Relaxed surfaces of Sm2PbO (P4/nmm)

Miller indices refer to the conventional cell with roughly a = 4.6 Å, c = 9.1 Å. A slab's termination, or an adsorbate's site, needn't be the most stable one. Unless it was free, the lattice is the bulk crystal's, which may come from another functional.

A (001) slab (2 O, 2 Pb and 4 Sm atoms), relaxed in RPBE:
8
Lattice="4.6797 0 0 0 4.6797 0 0 0 21.5328" pbc="T T F"
Sm 1.17 1.17 7.816
Pb 3.51 3.51 7.897
O 1.17 1.17 10.076
Sm 3.51 1.17 10.766
Sm 1.17 3.51 10.766
O 3.51 3.51 11.457
Pb 1.17 1.17 13.635
Sm 3.51 3.51 13.717

A (001) slab with C added as an adsorbate (1 C, 4 O, 4 Pb and 8 Sm atoms), relaxed in RPBE with the first 10 atoms held:
17
Lattice="4.6797 4.6797 0 -4.6797 4.6797 0 0 0 21.5328" pbc="T T F"
Sm 1.17 1.17 6.566
Pb -1.17 3.51 6.647
Pb 3.51 3.51 6.647
Sm 1.17 5.85 6.566
O 1.17 1.17 8.826
O 1.17 5.85 8.826
Sm -1.17 1.17 9.516
Sm -3.51 3.51 9.516
Sm 1.17 3.51 9.516
Sm -1.17 5.85 9.516
O -1.17 3.562 10.169
O -1.17 8.137 10.169
C -1.17 1.17 12.047
Sm -1.17 3.485 12.461
Sm 3.51 3.535 12.461
Pb -3.45 5.85 12.581
Pb 1.11 5.85 12.581

A (001) slab with O added as an adsorbate (5 O, 4 Pb and 8 Sm atoms), relaxed in RPBE with the first 10 atoms held:
17
Lattice="4.6797 4.6797 0 -4.6797 4.6797 0 0 0 21.5328" pbc="T T F"
Sm 1.17 1.17 6.566
Pb -1.17 3.51 6.647
Pb 3.51 3.51 6.647
Sm 1.17 5.85 6.566
O 1.17 1.17 8.826
O 1.17 5.85 8.826
Sm -1.17 1.17 9.516
Sm -3.51 3.51 9.516
Sm 1.17 3.51 9.516
Sm -1.17 5.85 9.516
O -1.17 3.488 10.199
O 3.51 3.532 10.199
O -1.17 1.17 11.806
Sm -1.17 3.256 12.485
Sm 3.51 3.763 12.485
Pb -3.055 5.85 12.582
Pb 0.715 5.85 12.582

A (001) slab (4 O, 4 Pb and 8 Sm atoms), relaxed in RPBE with the first 10 atoms held:
16
Lattice="4.6797 4.6797 0 -4.6797 4.6797 0 0 0 21.5328" pbc="T T F"
Sm 1.17 1.17 6.566
Pb -1.17 3.51 6.647
Pb 3.51 3.51 6.647
Sm 1.17 5.85 6.566
O 1.17 1.17 8.826
O 1.17 5.85 8.826
Sm -1.17 1.17 9.516
Sm -3.51 3.51 9.516
Sm 1.17 3.51 9.516
Sm -1.17 5.85 9.516
O -1.17 3.51 10.209
O 3.51 3.509 10.209
Pb 1.164 1.17 12.382
Pb 1.176 5.85 12.382
Sm -1.17 3.521 12.471
Sm -1.17 8.178 12.471

A (001) slab (4 O, 4 Pb and 8 Sm atoms), relaxed in r2SCAN:
16
Lattice="4.6058 0 0 0 4.6058 0 0 0 30.5339" pbc="T T F"
Sm 1.151 1.151 7.81
Pb 3.454 3.454 7.952
O 1.151 1.151 10.053
Sm 3.454 1.151 10.755
Sm 1.151 3.454 10.755
O 3.454 3.454 11.428
Pb 1.151 1.151 13.446
Sm 3.454 3.454 13.766
Sm 1.151 1.151 16.768
Pb 3.454 3.454 17.088
O 1.151 1.151 19.105
Sm 3.454 1.151 19.779
Sm 1.151 3.454 19.779
O 3.454 3.454 20.481
Pb 1.151 1.151 22.582
Sm 3.454 3.454 22.724
